Relaxed structures from a DFT study of C on Se's site in free-standing monolayer WSe2 (2H) under 2% biaxial tension

They can include metastable forms and reference structures, such as a clean host or a free molecule. Learned potentials proposed many of the starting structures, and made any amorphous part.

A slab (CSe71W36, charge +2), relaxed in r2SCAN+rVV10:
108
Lattice="20.191 0 0 -10.0955 17.4859 0 0 0 19" pbc="T T F"
Se 0.002 1.944 7.732
Se 3.393 1.926 7.914
Se 16.792 1.937 7.903
Se -1.684 4.865 7.921
Se 1.681 4.886 7.916
Se 0.003 7.798 7.943
Se -8.407 16.507 7.918
Se -5.024 16.504 7.942
Se 5.034 16.506 7.941
Se 8.394 16.487 7.903
Se 6.738 1.943 7.958
Se 10.099 1.947 7.968
Se 13.449 1.937 7.959
Se 5.055 4.862 7.954
Se 8.418 4.853 7.972
Se 11.771 4.861 7.971
Se 15.143 4.864 7.958
Se -3.373 7.778 7.965
Se 3.371 7.777 7.959
Se 6.729 7.776 7.972
Se 10.101 7.775 7.975
Se 13.462 7.769 7.975
Se -5.044 10.688 7.969
Se -1.683 10.685 7.968
Se 1.679 10.692 7.967
Se 5.053 10.687 7.969
Se 8.415 10.678 7.971
Se 11.776 10.686 7.975
Se -6.727 13.589 7.965
Se -3.367 13.597 7.968
Se 0.004 13.602 7.964
Se 3.361 13.59 7.962
Se 6.72 13.591 7.96
Se 10.101 13.597 7.958
Se -1.676 16.506 7.966
Se 1.671 16.513 7.962
W -0.024 0.057 9.503
W -1.647 2.862 9.505
W 1.647 2.89 9.509
W 6.733 0.001 9.603
W 10.093 0.005 9.612
W 16.836 0.004 9.558
W 5.035 2.908 9.584
W 8.411 2.906 9.613
W 11.784 2.915 9.613
W 15.152 2.911 9.582
W -3.339 5.817 9.59
W -0.002 5.846 9.572
W 3.351 5.819 9.585
W 6.732 5.828 9.61
W 10.093 5.834 9.62
W 13.46 5.819 9.613
W -1.682 8.733 9.606
W 1.687 8.741 9.604
W 5.041 8.747 9.614
W 8.414 8.737 9.62
W 11.784 8.745 9.622
W -5.048 8.751 9.618
W -6.725 11.652 9.617
W -3.362 11.657 9.615
W -0.004 11.665 9.613
W 3.366 11.651 9.612
W 6.735 11.659 9.614
W 10.089 11.663 9.613
W -8.409 14.599 9.589
W -5.053 14.578 9.605
W -1.68 14.563 9.612
W 1.687 14.572 9.61
W 5.039 14.574 9.6
W 8.414 14.582 9.583
W -6.719 17.475 9.57
W 3.362 17.476 9.6
C 0.026 1.961 10.278
Se 3.307 1.933 11.199
Se 6.71 1.943 11.247
Se 13.479 1.934 11.242
Se 16.881 1.937 11.199
Se -1.638 4.786 11.196
Se 1.644 4.808 11.2
Se 5.032 4.848 11.237
Se 15.167 4.845 11.238
Se -3.359 7.755 11.249
Se 0.006 7.763 11.244
Se 3.357 7.752 11.248
Se -6.739 13.614 11.248
Se 6.732 13.619 11.242
Se 10.097 13.627 11.238
Se -5.054 16.524 11.243
Se 5.07 16.527 11.231
Se -8.453 16.587 11.196
Se 8.438 16.566 11.199
Se 10.099 1.945 11.26
Se 8.409 4.849 11.259
Se 11.779 4.856 11.262
Se 6.721 7.769 11.26
Se 10.1 7.774 11.268
Se 13.468 7.763 11.262
Se -5.042 10.69 11.267
Se -1.68 10.676 11.256
Se 1.678 10.683 11.254
Se 5.051 10.689 11.261
Se 8.414 10.687 11.263
Se 11.774 10.695 11.262
Se -3.372 13.605 11.255
Se 0.006 13.604 11.26
Se 3.369 13.599 11.254
Se -1.685 16.51 11.253
Se 1.683 16.516 11.254

A slab (CSe71W36, charge +1, net moment 1 μB), relaxed in r2SCAN+rVV10:
108
Lattice="20.191 0 0 -10.0955 17.4859 0 0 0 19" pbc="T T F"
Se 0.002 1.944 7.73
Se 3.391 1.93 7.924
Se 16.798 1.934 7.918
Se -1.684 4.874 7.927
Se 1.683 4.881 7.926
Se -8.399 16.502 7.924
Se 5.03 16.504 7.949
Se 8.395 16.495 7.918
Se 6.739 1.94 7.967
Se 10.097 1.945 7.978
Se 13.45 1.938 7.966
Se 5.051 4.86 7.963
Se 8.416 4.855 7.98
Se 11.774 4.858 7.979
Se 15.144 4.861 7.964
Se -3.37 7.78 7.969
Se 0.002 7.797 7.951
Se 3.369 7.779 7.968
Se 6.73 7.773 7.98
Se 10.098 7.773 7.984
Se 13.461 7.77 7.981
Se -5.046 10.687 7.979
Se -1.683 10.688 7.975
Se 1.681 10.692 7.974
Se 5.051 10.687 7.978
Se 8.414 10.682 7.979
Se 11.777 10.685 7.981
Se -6.724 13.591 7.969
Se -3.363 13.596 7.974
Se 0.002 13.601 7.975
Se 3.361 13.593 7.972
Se 6.721 13.592 7.967
Se 10.098 13.599 7.964
Se -5.026 16.503 7.95
Se -1.676 16.509 7.974
Se 1.674 16.512 7.972
W -0.008 0.066 9.51
W -1.632 2.871 9.511
W 1.632 2.881 9.514
W 10.094 0.002 9.62
W 16.826 -0.002 9.569
W 5.037 2.906 9.591
W 8.41 2.909 9.62
W 11.783 2.913 9.62
W 15.152 2.906 9.589
W -3.345 5.822 9.593
W -0.001 5.842 9.576
W 3.35 5.822 9.592
W 6.728 5.825 9.618
W 10.094 5.83 9.626
W 13.464 5.822 9.618
W -5.046 8.745 9.622
W -1.682 8.739 9.611
W 1.684 8.742 9.61
W 5.043 8.744 9.621
W 8.412 8.741 9.626
W 11.782 8.744 9.626
W -6.73 11.657 9.622
W -3.363 11.657 9.621
W -0.002 11.661 9.62
W 3.365 11.654 9.62
W 6.733 11.66 9.62
W 10.093 11.664 9.618
W -8.407 14.591 9.592
W -5.049 14.575 9.61
W -1.682 14.567 9.619
W 1.685 14.571 9.618
W 5.043 14.574 9.608
W 8.409 14.584 9.59
W -6.722 17.479 9.575
W -3.363 17.483 9.61
W 3.363 17.479 9.608
C 0.01 1.952 10.303
Se 3.303 1.935 11.202
Se 13.48 1.936 11.25
Se 16.887 1.937 11.2
Se -1.642 4.794 11.2
Se 1.643 4.803 11.202
Se 5.028 4.845 11.243
Se 15.168 4.844 11.242
Se 0.002 7.761 11.247
Se 10.096 13.629 11.241
Se -5.057 16.523 11.246
Se 5.064 16.524 11.24
Se -8.447 16.58 11.2
Se 8.442 16.572 11.2
Se 6.711 1.94 11.252
Se 10.098 1.944 11.265
Se 8.408 4.852 11.265
Se 11.782 4.854 11.265
Se -3.356 7.756 11.253
Se 3.356 7.755 11.253
Se 6.723 7.767 11.265
Se 10.098 7.773 11.27
Se 13.468 7.764 11.265
Se -5.045 10.688 11.267
Se -1.68 10.679 11.261
Se 1.68 10.682 11.261
Se 5.05 10.688 11.265
Se 8.415 10.69 11.266
Se 11.775 10.694 11.266
Se -6.737 13.615 11.253
Se -3.371 13.603 11.261
Se 0.003 13.602 11.264
Se 3.369 13.601 11.26
Se 6.735 13.618 11.25
Se -1.685 16.513 11.26
Se 1.685 16.515 11.26

A slab (CSe71W36), relaxed in r2SCAN+rVV10:
108
Lattice="20.191 0 0 -10.0955 17.4859 0 0 0 19" pbc="T T F"
Se 0.001 1.942 7.727
Se 3.387 1.933 7.931
Se 16.805 1.933 7.931
Se -1.685 4.879 7.931
Se 1.686 4.88 7.931
Se -8.394 16.5 7.931
Se 8.395 16.5 7.932
Se 6.741 1.939 7.974
Se 10.096 1.943 7.985
Se 13.451 1.939 7.974
Se 5.048 4.857 7.97
Se 8.414 4.857 7.987
Se 11.778 4.857 7.987
Se 15.144 4.857 7.97
Se -3.367 7.781 7.974
Se 0 7.795 7.956
Se 3.368 7.781 7.974
Se 6.732 7.771 7.987
Se 10.096 7.771 7.991
Se 13.46 7.771 7.986
Se -5.048 10.685 7.985
Se -1.683 10.692 7.98
Se 1.684 10.692 7.98
Se 5.049 10.685 7.985
Se 8.413 10.684 7.987
Se 11.779 10.684 7.987
Se -6.722 13.592 7.974
Se -3.36 13.595 7.98
Se 0 13.599 7.982
Se 3.36 13.595 7.98
Se 6.723 13.592 7.974
Se 10.096 13.6 7.97
Se -5.027 16.502 7.957
Se -1.676 16.511 7.98
Se 1.677 16.511 7.98
Se 5.028 16.502 7.957
W 0.001 0.073 9.517
W -1.618 2.876 9.517
W 1.619 2.876 9.517
W 10.096 -0.001 9.625
W 5.038 2.903 9.597
W 8.411 2.912 9.626
W 11.781 2.912 9.626
W 15.154 2.903 9.597
W -3.35 5.825 9.597
W 0 5.837 9.578
W 3.351 5.825 9.597
W 6.724 5.824 9.623
W 10.096 5.826 9.631
W 13.467 5.824 9.623
W -5.044 8.741 9.626
W -1.68 8.744 9.615
W 1.681 8.744 9.615
W 5.045 8.741 9.626
W 8.412 8.743 9.631
W 11.78 8.743 9.631
W -6.73 11.66 9.626
W -3.365 11.657 9.625
W 0 11.657 9.624
W 3.366 11.657 9.626
W 6.731 11.66 9.626
W 10.096 11.664 9.623
W -8.408 14.585 9.597
W -5.045 14.572 9.615
W -1.681 14.57 9.624
W 1.682 14.57 9.624
W 5.046 14.572 9.615
W 8.409 14.585 9.597
W -6.722 17.481 9.578
W -3.365 17.482 9.615
W 3.366 17.482 9.615
W 6.723 17.481 9.578
C 0 1.942 10.324
Se 3.298 1.937 11.203
Se 16.894 1.937 11.203
Se -1.644 4.801 11.203
Se 1.645 4.801 11.202
Se 5.024 4.843 11.246
Se 15.168 4.843 11.246
Se 0 7.758 11.248
Se 10.096 13.627 11.247
Se -5.058 16.52 11.248
Se 5.059 16.52 11.248
Se -8.441 16.575 11.203
Se 8.442 16.575 11.203
Se 6.713 1.939 11.256
Se 10.096 1.942 11.268
Se 13.479 1.939 11.256
Se 8.406 4.854 11.269
Se 11.786 4.854 11.269
Se -3.353 7.757 11.256
Se 3.354 7.757 11.256
Se 6.725 7.766 11.269
Se 10.096 7.771 11.273
Se 13.467 7.766 11.269
Se -5.047 10.685 11.268
Se -1.681 10.681 11.264
Se 1.682 10.681 11.264
Se 5.048 10.685 11.268
Se 8.415 10.693 11.269
Se 11.777 10.693 11.269
Se -6.736 13.617 11.256
Se -3.368 13.602 11.264
Se 0 13.599 11.267
Se 3.369 13.602 11.264
Se 6.737 13.617 11.256
Se -1.686 16.515 11.264
Se 1.687 16.515 11.264

A slab (CSe71W36, net moment 2 μB), relaxed in r2SCAN+rVV10:
108
Lattice="20.191 0 0 -10.0955 17.4859 0 0 0 19" pbc="T T F"
Se 0.003 1.943 7.714
Se 16.819 1.946 7.942
Se 1.686 4.867 7.947
Se 8.408 16.503 7.941
Se 3.366 1.94 7.958
Se 6.732 1.943 7.989
Se 10.098 1.943 7.998
Se 13.455 1.939 7.983
Se -1.685 4.855 7.95
Se 5.055 4.858 7.979
Se 8.414 4.854 8
Se 11.777 4.858 7.998
Se 15.143 4.859 7.982
Se -3.365 7.776 7.984
Se 0.002 7.781 7.972
Se 3.365 7.774 7.988
Se 6.731 7.774 7.998
Se 10.098 7.771 8.003
Se 13.461 7.771 7.999
Se -5.046 10.685 7.999
Se -1.684 10.686 7.996
Se 1.682 10.69 7.993
Se 5.05 10.685 7.998
Se 8.411 10.682 7.998
Se 11.78 10.687 8.001
Se -6.729 13.598 7.987
Se -3.366 13.601 7.997
Se 0.001 13.6 7.996
Se 3.361 13.596 7.992
Se 6.726 13.598 7.985
Se 10.1 13.595 7.98
Se -8.416 16.518 7.96
Se -5.036 16.508 7.971
Se -1.682 16.512 7.996
Se 1.679 16.515 7.993
Se 5.043 16.51 7.973
W -0.021 0.125 9.542
W -1.579 2.843 9.535
W 1.57 2.862 9.545
W 6.722 0 9.631
W 10.094 0 9.639
W 13.466 -0.001 9.627
W 16.842 0.007 9.59
W 5.036 2.918 9.615
W 8.411 2.908 9.64
W 11.786 2.913 9.638
W 15.153 2.908 9.61
W -3.354 5.824 9.612
W 0.004 5.823 9.594
W 3.364 5.815 9.612
W 6.726 5.828 9.636
W 10.095 5.826 9.644
W 13.465 5.824 9.636
W -5.042 8.739 9.639
W -1.679 8.733 9.629
W 1.679 8.742 9.629
W 5.042 8.741 9.638
W 8.414 8.742 9.643
W 11.782 8.745 9.644
W -6.727 11.662 9.64
W -3.365 11.658 9.64
W -0.001 11.656 9.638
W 3.366 11.656 9.638
W 6.732 11.663 9.638
W 10.091 11.662 9.636
W -8.416 14.58 9.615
W -5.056 14.58 9.632
W -1.681 14.57 9.639
W 1.685 14.573 9.637
W 5.045 14.574 9.627
W 8.42 14.579 9.61
W -6.722 17.482 9.601
C 0.015 1.942 10.477
Se 3.286 1.948 11.223
Se 16.905 1.949 11.222
Se -1.645 4.778 11.218
Se 1.65 4.794 11.227
Se -8.462 16.586 11.219
Se 8.452 16.573 11.227
Se 6.707 1.944 11.272
Se 10.099 1.942 11.281
Se 13.484 1.939 11.271
Se 5.032 4.847 11.267
Se 15.167 4.844 11.26
Se 8.406 4.852 11.281
Se 11.785 4.854 11.282
Se 0.003 7.745 11.263
Se -3.352 7.752 11.274
Se 3.352 7.751 11.269
Se 6.724 7.77 11.282
Se 10.098 7.771 11.286
Se 13.467 7.765 11.282
Se -5.045 10.685 11.283
Se -1.682 10.676 11.277
Se 1.681 10.681 11.278
Se 5.049 10.686 11.28
Se 8.412 10.691 11.282
Se 11.777 10.694 11.281
Se -6.742 13.619 11.275
Se -3.372 13.606 11.278
Se 0.003 13.6 11.281
Se 3.369 13.603 11.278
Se 6.739 13.622 11.269
Se 10.097 13.622 11.264
Se -5.064 16.525 11.271
Se -1.69 16.516 11.278
Se 1.69 16.518 11.277
Se 5.076 16.529 11.256

A slab (CSe71W36), relaxed in HSE06:
108
Lattice="20.1177 0 0 -10.0589 17.4225 0 0 0 19" pbc="T T F"
Se 0 1.935 7.745
Se 3.38 1.927 7.914
Se 16.738 1.928 7.915
Se -1.683 4.867 7.915
Se 1.683 4.867 7.915
Se 0 7.767 7.945
Se -8.362 16.435 7.914
Se -5.008 16.442 7.945
Se 5.009 16.443 7.945
Se 8.361 16.435 7.915
Se 6.718 1.933 7.961
Se 10.059 1.937 7.974
Se 13.401 1.934 7.962
Se 5.032 4.841 7.959
Se 8.384 4.84 7.975
Se 11.734 4.84 7.975
Se 15.086 4.841 7.959
Se 6.707 7.744 7.975
Se 10.059 7.743 7.98
Se 13.411 7.744 7.975
Se -3.356 7.754 7.961
Se 3.357 7.754 7.961
Se -5.03 10.646 7.974
Se 5.031 10.646 7.974
Se 8.382 10.645 7.975
Se 11.735 10.645 7.975
Se -1.677 10.654 7.968
Se 1.678 10.654 7.968
Se -6.698 13.542 7.961
Se -3.347 13.546 7.967
Se 3.348 13.547 7.968
Se 6.698 13.542 7.961
Se 10.059 13.548 7.959
Se 0 13.551 7.97
Se -1.67 16.452 7.968
Se 1.671 16.452 7.968
W 0 0.052 9.499
W -1.631 2.877 9.499
W 1.632 2.878 9.499
W 10.059 0 9.61
W 5.021 2.892 9.581
W 8.38 2.902 9.611
W 11.738 2.902 9.611
W 15.097 2.893 9.582
W -3.339 5.806 9.582
W 0 5.814 9.561
W 3.34 5.806 9.581
W 6.701 5.805 9.608
W 10.059 5.806 9.617
W 13.417 5.805 9.609
W -5.027 8.709 9.611
W -1.675 8.713 9.599
W 1.675 8.713 9.599
W 5.027 8.71 9.611
W 8.381 8.712 9.617
W 11.737 8.712 9.617
W -6.706 11.618 9.611
W -3.353 11.615 9.61
W 0 11.615 9.609
W 3.353 11.615 9.61
W 6.706 11.618 9.611
W 10.059 11.621 9.608
W -8.377 14.532 9.581
W -5.027 14.519 9.599
W -1.676 14.518 9.609
W 1.676 14.518 9.609
W 5.027 14.519 9.599
W 8.377 14.531 9.582
W -6.7 17.419 9.561
W -3.352 17.42 9.599
W 3.352 17.42 9.599
W 6.7 17.419 9.561
C 0 1.935 10.271
Se 3.289 1.93 11.185
Se 6.689 1.932 11.237
Se 10.059 1.935 11.25
Se 13.43 1.933 11.238
Se 16.829 1.931 11.185
Se -1.64 4.787 11.185
Se 1.641 4.787 11.185
Se 5.007 4.826 11.227
Se 15.111 4.826 11.228
Se -3.341 7.73 11.238
Se 0 7.729 11.227
Se 3.342 7.73 11.238
Se -5.029 10.647 11.25
Se -1.675 10.643 11.245
Se 1.675 10.643 11.246
Se 5.029 10.647 11.25
Se -6.712 13.567 11.238
Se -3.356 13.554 11.245
Se 0 13.551 11.248
Se 3.356 13.554 11.246
Se 6.712 13.567 11.238
Se 10.059 13.577 11.228
Se -8.41 16.512 11.185
Se -5.042 16.462 11.226
Se -1.681 16.456 11.245
Se 1.681 16.456 11.246
Se 5.042 16.462 11.227
Se 8.41 16.512 11.185
Se 8.376 4.837 11.251
Se 11.742 4.837 11.251
Se 6.7 7.739 11.251
Se 10.059 7.743 11.255
Se 13.418 7.739 11.251
Se 8.384 10.654 11.251
Se 11.734 10.654 11.251

A slab (CSe71W36, charge -1, net moment 1 μB), relaxed in r2SCAN+rVV10:
108
Lattice="20.191 0 0 -10.0955 17.4859 0 0 0 19" pbc="T T F"
Se 0 1.942 7.712
Se 3.37 1.942 7.952
Se 6.734 1.94 7.99
Se 10.096 1.942 8.003
Se 13.459 1.94 7.991
Se 16.821 1.941 7.953
Se -1.684 4.861 7.952
Se 1.685 4.861 7.952
Se 5.05 4.858 7.984
Se 8.414 4.855 8.004
Se 11.778 4.855 8.004
Se 15.142 4.858 7.985
Se -3.364 7.774 7.991
Se 0 7.781 7.976
Se 3.365 7.775 7.99
Se 6.73 7.772 8.004
Se 10.096 7.771 8.008
Se 13.462 7.772 8.004
Se -5.047 10.685 8.003
Se -1.682 10.688 7.999
Se 1.683 10.688 7.999
Se 5.048 10.685 8.003
Se 8.412 10.686 8.004
Se 11.78 10.686 8.004
Se -6.726 13.599 7.99
Se -3.362 13.598 7.999
Se 0.001 13.6 8.001
Se 3.363 13.598 7.999
Se 6.727 13.599 7.991
Se 10.096 13.598 7.984
Se -8.41 16.51 7.952
Se -5.039 16.509 7.975
Se -1.68 16.513 7.999
Se 1.681 16.513 7.999
Se 5.04 16.509 7.976
Se 8.41 16.51 7.952
W 0 0.125 9.54
W -1.573 2.851 9.54
W 1.574 2.851 9.54
W 3.362 0.001 9.596
W 10.096 -0.001 9.643
W 16.829 0.001 9.596
W 5.038 2.913 9.614
W 8.409 2.909 9.642
W 11.784 2.909 9.642
W 15.155 2.912 9.615
W -3.358 5.819 9.615
W 0.001 5.824 9.596
W 3.359 5.82 9.615
W 6.724 5.824 9.639
W 10.096 5.826 9.647
W 13.468 5.824 9.639
W -5.041 8.74 9.642
W -1.677 8.738 9.632
W 1.678 8.737 9.632
W 5.042 8.74 9.642
W 8.412 8.743 9.647
W 11.78 8.743 9.647
W -6.728 11.663 9.642
W -3.364 11.657 9.643
W 0 11.657 9.642
W 3.365 11.657 9.643
W 6.729 11.663 9.642
W 10.096 11.664 9.639
W -8.417 14.581 9.615
W -5.049 14.578 9.632
W -1.682 14.571 9.642
W 1.683 14.571 9.642
W 5.05 14.578 9.632
W 8.417 14.581 9.615
W -3.371 17.484 9.632
W 3.372 17.484 9.632
C 0 1.942 10.472
Se 3.285 1.948 11.221
Se 16.907 1.948 11.222
Se -1.646 4.784 11.222
Se 1.648 4.784 11.222
Se -8.458 16.581 11.222
Se 8.458 16.581 11.222
Se 6.707 1.94 11.273
Se 10.096 1.941 11.284
Se 13.486 1.94 11.273
Se 5.027 4.844 11.265
Se 15.166 4.844 11.266
Se 8.406 4.852 11.283
Se 11.786 4.853 11.284
Se 0.001 7.745 11.265
Se -3.351 7.751 11.273
Se 3.352 7.751 11.273
Se 6.724 7.767 11.283
Se 10.096 7.771 11.288
Se 13.468 7.767 11.284
Se -5.046 10.686 11.284
Se -1.681 10.678 11.28
Se 1.682 10.678 11.28
Se 5.047 10.686 11.284
Se 8.413 10.694 11.283
Se 11.778 10.694 11.283
Se -6.74 13.622 11.273
Se -3.371 13.605 11.28
Se 0 13.6 11.284
Se 3.372 13.605 11.28
Se 6.741 13.621 11.273
Se 10.096 13.625 11.265
Se -5.07 16.527 11.264
Se -1.69 16.517 11.28
Se 1.69 16.517 11.28
Se 5.071 16.527 11.265

A slab (CSe71W36, charge -1, net moment 1 μB), relaxed in HSE06:
108
Lattice="20.1177 0 0 -10.0589 17.4225 0 0 0 19" pbc="T T F"
Se 0.001 1.935 7.721
Se 3.358 1.935 7.951
Se 6.708 1.934 7.989
Se 10.059 1.936 8.001
Se 13.41 1.934 7.989
Se 16.76 1.934 7.95
Se -1.677 4.845 7.951
Se 1.678 4.845 7.951
Se 5.032 4.841 7.983
Se 8.383 4.838 8.003
Se 11.735 4.838 8.003
Se 15.086 4.841 7.983
Se -3.352 7.745 7.99
Se 3.352 7.746 7.989
Se 6.705 7.744 8.003
Se 10.059 7.743 8.006
Se 13.413 7.744 8.003
Se 0 7.754 7.974
Se -5.029 10.647 8.002
Se -1.677 10.649 7.998
Se 1.677 10.65 7.998
Se 5.03 10.647 8.001
Se 8.381 10.647 8.003
Se 11.737 10.647 8.003
Se -6.703 13.55 7.99
Se -3.351 13.549 7.998
Se 3.351 13.549 7.998
Se 6.703 13.55 7.989
Se 10.059 13.548 7.983
Se 0 13.551 7.999
Se -5.021 16.449 7.974
Se 5.02 16.449 7.974
Se -8.378 16.451 7.951
Se -1.675 16.453 7.998
Se 1.674 16.453 7.997
Se 8.378 16.45 7.951
W 0 0.12 9.535
W -1.573 2.843 9.534
W 1.571 2.843 9.536
W 3.351 0.002 9.592
W 6.699 -0.001 9.627
W 10.059 0 9.637
W 16.767 0.001 9.591
W 5.019 2.904 9.611
W 8.378 2.899 9.637
W 11.74 2.9 9.637
W 15.1 2.903 9.61
W -3.347 5.797 9.611
W 0 5.805 9.592
W 3.348 5.799 9.61
W 6.7 5.804 9.634
W 10.059 5.806 9.642
W 13.418 5.804 9.634
W -5.023 8.709 9.637
W -1.672 8.706 9.627
W 1.672 8.706 9.627
W 5.024 8.709 9.637
W 8.381 8.712 9.642
W 11.737 8.712 9.642
W -6.705 11.621 9.637
W -3.353 11.615 9.637
W 0 11.615 9.637
W 3.353 11.615 9.637
W 6.705 11.621 9.637
W 10.059 11.622 9.634
W -8.388 14.528 9.611
W -5.031 14.525 9.627
W -1.676 14.518 9.637
W 1.676 14.519 9.636
W 5.032 14.525 9.627
W 8.388 14.528 9.61
W 3.359 17.421 9.627
C 0 1.936 10.467
Se 3.274 1.942 11.214
Se 16.845 1.94 11.214
Se -1.641 4.767 11.214
Se 1.641 4.769 11.214
Se -8.427 16.521 11.214
Se 8.427 16.52 11.214
Se 6.682 1.935 11.264
Se 10.059 1.935 11.275
Se 13.437 1.934 11.264
Se 5.009 4.828 11.258
Se 8.376 4.835 11.275
Se 11.743 4.835 11.275
Se 15.11 4.827 11.258
Se -3.339 7.722 11.264
Se 0 7.718 11.256
Se 3.34 7.723 11.264
Se 6.699 7.739 11.275
Se 10.059 7.743 11.279
Se 13.419 7.739 11.275
Se -5.029 10.647 11.275
Se -1.675 10.639 11.271
Se 1.676 10.64 11.271
Se 5.029 10.648 11.275
Se 8.382 10.655 11.275
Se 11.735 10.655 11.275
Se -6.717 13.572 11.264
Se -3.359 13.555 11.271
Se 0 13.551 11.275
Se 3.359 13.556 11.271
Se 6.717 13.572 11.264
Se 10.059 13.575 11.258
Se -5.052 16.467 11.256
Se -1.684 16.457 11.271
Se 1.683 16.457 11.271
Se 5.051 16.467 11.256

A slab (CSe71W36, charge -2), relaxed in r2SCAN+rVV10:
108
Lattice="20.191 0 0 -10.0955 17.4859 0 0 0 19" pbc="T T F"
Se -0.003 1.94 7.694
Se 6.731 1.938 8.01
Se 10.096 1.939 8.024
Se 13.461 1.938 8.011
Se 3.358 1.957 7.985
Se 16.831 1.953 7.983
Se -1.688 4.845 7.983
Se 1.692 4.843 7.986
Se 5.059 4.862 8.003
Se 8.416 4.853 8.025
Se 11.777 4.853 8.025
Se 15.136 4.861 8.004
Se -3.361 7.772 8.011
Se 0.001 7.763 8.003
Se 3.363 7.772 8.01
Se 6.729 7.774 8.025
Se 10.096 7.771 8.028
Se 13.464 7.773 8.025
Se -5.045 10.686 8.024
Se -1.68 10.684 8.024
Se 1.682 10.684 8.024
Se 5.046 10.686 8.024
Se 8.41 10.685 8.025
Se 11.782 10.685 8.025
Se -6.726 13.601 8.01
Se -3.364 13.601 8.023
Se 0 13.599 8.025
Se 3.365 13.6 8.024
Se 6.727 13.601 8.01
Se 10.096 13.59 8.003
Se -8.425 16.514 7.982
Se -5.053 16.518 8.002
Se -1.684 16.513 8.024
Se 1.684 16.512 8.023
Se 5.052 16.515 8.002
Se 8.425 16.512 7.983
W 3.349 0.009 9.622
W 16.84 0.007 9.622
W -0.001 0.174 9.573
W -1.531 2.824 9.574
W 1.523 2.821 9.579
W 5.053 2.928 9.639
W 15.141 2.925 9.639
W 0.002 5.809 9.623
W 3.381 5.824 9.64
W 16.816 5.823 9.639
W 8.422 14.563 9.639
W 11.769 14.563 9.638
W 6.719 -0.001 9.655
W 13.472 -0.002 9.655
W 8.408 2.905 9.662
W 11.784 2.906 9.662
W 6.729 5.826 9.659
W 10.097 5.825 9.666
W 13.464 5.826 9.659
W -5.037 8.741 9.662
W -1.676 8.732 9.656
W 1.677 8.731 9.656
W 5.038 8.742 9.663
W 8.412 8.743 9.666
W 11.781 8.743 9.666
W -6.726 11.665 9.662
W -3.364 11.657 9.664
W 0 11.656 9.665
W 3.365 11.657 9.665
W 6.726 11.665 9.662
W 10.096 11.66 9.659
W -5.053 14.581 9.655
W -1.683 14.57 9.665
W 1.683 14.57 9.665
W 5.053 14.58 9.655
W 0.001 17.484 9.664
C -0.003 1.94 10.557
Se 3.283 1.966 11.245
Se 16.909 1.962 11.246
Se -1.658 4.773 11.246
Se 1.663 4.773 11.246
Se -8.473 16.575 11.246
Se 8.472 16.575 11.245
Se 6.707 1.941 11.298
Se 10.096 1.94 11.304
Se 13.485 1.941 11.297
Se 15.156 4.849 11.29
Se 5.039 4.85 11.291
Se 8.409 4.851 11.302
Se 11.784 4.851 11.303
Se -3.351 7.75 11.297
Se 0.001 7.731 11.287
Se 3.353 7.751 11.298
Se 6.725 7.769 11.302
Se 10.097 7.771 11.306
Se 13.468 7.768 11.302
Se -5.046 10.686 11.304
Se -1.68 10.674 11.301
Se 1.681 10.674 11.301
Se 5.047 10.686 11.304
Se 8.412 10.692 11.302
Se 11.78 10.692 11.302
Se -6.741 13.621 11.297
Se -3.373 13.606 11.301
Se 0 13.599 11.306
Se 3.373 13.606 11.301
Se 6.742 13.62 11.297
Se 10.096 13.614 11.289
Se -5.082 16.534 11.287
Se -1.692 16.517 11.301
Se 1.692 16.517 11.301
Se 5.081 16.532 11.287
